Relaxed structures: SrGaAlS4

In SrGaAlS4, one Al atom in 4 was replaced by Sn or Hg. All runs used one cell of 28 atoms, in which the atoms and the lattice relaxed.

SrGaAlS4 (P4/nbm), relaxed in r2SCAN+rVV10:
{"group": "P4/nbm", "origin": 2, "cell": {"a": 7.422, "c": 5.927}, "sites": [["Al", "2c", 0.25, 0.75, 0], ["Ga", "2d", 0.25, 0.75, 0.5], ["S", "8m", 0.0857, 0.5857, 0.2451], ["Sr", "2a", 0.25, 0.25, 0]]}

Sn substituting for Al in SrGaAlS4 (P4/nbm), 1 in 4, spin-polarized, relaxed in r2SCAN:
{"group": "I-4m2", "cell": {"a": 10.578, "c": 12.102}, "sites": [["Al", "2a", 0, 0, 0], ["Al", "4f", 0, 0.5, 0.5008], ["Ga", "2c", 0, 0.5, 0.25], ["Ga", "2d", 0, 0.5, 0.75], ["Ga", "4e", 0, 0, 0.2435], ["S", "8i", 0, 0.1639, 0.8813], ["S", "8i", 0, 0.1755, 0.3565], ["S", "8i", 0, 0.3374, 0.6222], ["S", "8i", 0, 0.3388, 0.1206], ["Sn", "2b", 0, 0, 0.5], ["Sr", "8g", 0.249, 0.249, 0]]}

Sn substituting for Al in SrGaAlS4 (P4/nbm), 1 in 4, spin-polarized, relaxed in PBEsol:
{"group": "I-4m2", "cell": {"a": 10.394, "c": 12.024}, "sites": [["Al", "2a", 0, 0, 0], ["Al", "4f", 0, 0.5, 0.5008], ["Ga", "2c", 0, 0.5, 0.25], ["Ga", "2d", 0, 0.5, 0.75], ["Ga", "4e", 0, 0, 0.2439], ["S", "8i", 0, 0.1678, 0.8809], ["S", "8i", 0, 0.1798, 0.3567], ["S", "8i", 0, 0.3335, 0.6224], ["S", "8i", 0, 0.3348, 0.121], ["Sn", "2b", 0, 0, 0.5], ["Sr", "8g", 0.2495, 0.2495, 0]]}

Sn substituting for Al in SrGaAlS4 (P4/nbm), 1 in 4, spin-polarized, relaxed in r2SCAN+rVV10:
{"group": "I-4m2", "cell": {"a": 10.48, "c": 12.062}, "sites": [["Al", "2a", 0, 0, 0], ["Al", "4f", 0, 0.5, 0.501], ["Ga", "2c", 0, 0.5, 0.25], ["Ga", "2d", 0, 0.5, 0.75], ["Ga", "4e", 0, 0, 0.2436], ["S", "8i", 0, 0.1655, 0.8809], ["S", "8i", 0, 0.1773, 0.3564], ["S", "8i", 0, 0.3356, 0.6226], ["S", "8i", 0, 0.3373, 0.1208], ["Sn", "2b", 0, 0, 0.5], ["Sr", "8g", 0.2495, 0.2495, 0]]}

Hg substituting for Al in SrGaAlS4 (P4/nbm), 1 in 4, spin-polarized, relaxed in r2SCAN:
{"group": "I-4m2", "cell": {"a": 10.526, "c": 12.108}, "sites": [["Al", "2a", 0, 0, 0], ["Al", "4f", 0, 0.5, 0.5011], ["Ga", "2c", 0, 0.5, 0.25], ["Ga", "2d", 0, 0.5, 0.75], ["Ga", "4e", 0, 0, 0.2421], ["Hg", "2b", 0, 0, 0.5], ["S", "8i", 0, 0.1652, 0.8821], ["S", "8i", 0, 0.1722, 0.3577], ["S", "8i", 0, 0.337, 0.6223], ["S", "8i", 0, 0.3383, 0.1216], ["Sr", "8g", 0.2474, 0.2474, 0.5]]}

Hg substituting for Al in SrGaAlS4 (P4/nbm), 1 in 4, spin-polarized, relaxed in PBEsol (doubtful):
{"group": "I-4m2", "cell": {"a": 10.337, "c": 12.028}, "sites": [["Al", "2a", 0, 0, 0], ["Al", "4f", 0, 0.5, 0.5016], ["Ga", "2c", 0, 0.5, 0.25], ["Ga", "2d", 0, 0.5, 0.75], ["Ga", "4e", 0, 0, 0.243], ["Hg", "2b", 0, 0, 0.5], ["S", "8i", 0, 0.1691, 0.8816], ["S", "8i", 0, 0.1766, 0.3584], ["S", "8i", 0, 0.333, 0.623], ["S", "8i", 0, 0.3345, 0.1218], ["Sr", "8g", 0.2465, 0.2465, 0.5]]}

Hg substituting for Al in SrGaAlS4 (P4/nbm), 1 in 4, spin-polarized, relaxed in r2SCAN+rVV10:
{"group": "I-4m2", "cell": {"a": 10.431, "c": 12.061}, "sites": [["Al", "2a", 0, 0, 0], ["Al", "4f", 0, 0.5, 0.5013], ["Ga", "2c", 0, 0.5, 0.25], ["Ga", "2d", 0, 0.5, 0.75], ["Ga", "4e", 0, 0, 0.2424], ["Hg", "2b", 0, 0, 0.5], ["S", "8i", 0, 0.1668, 0.8816], ["S", "8i", 0, 0.1741, 0.3576], ["S", "8i", 0, 0.3353, 0.6228], ["S", "8i", 0, 0.3368, 0.1218], ["Sr", "8g", 0.2471, 0.2471, 0.5]]}
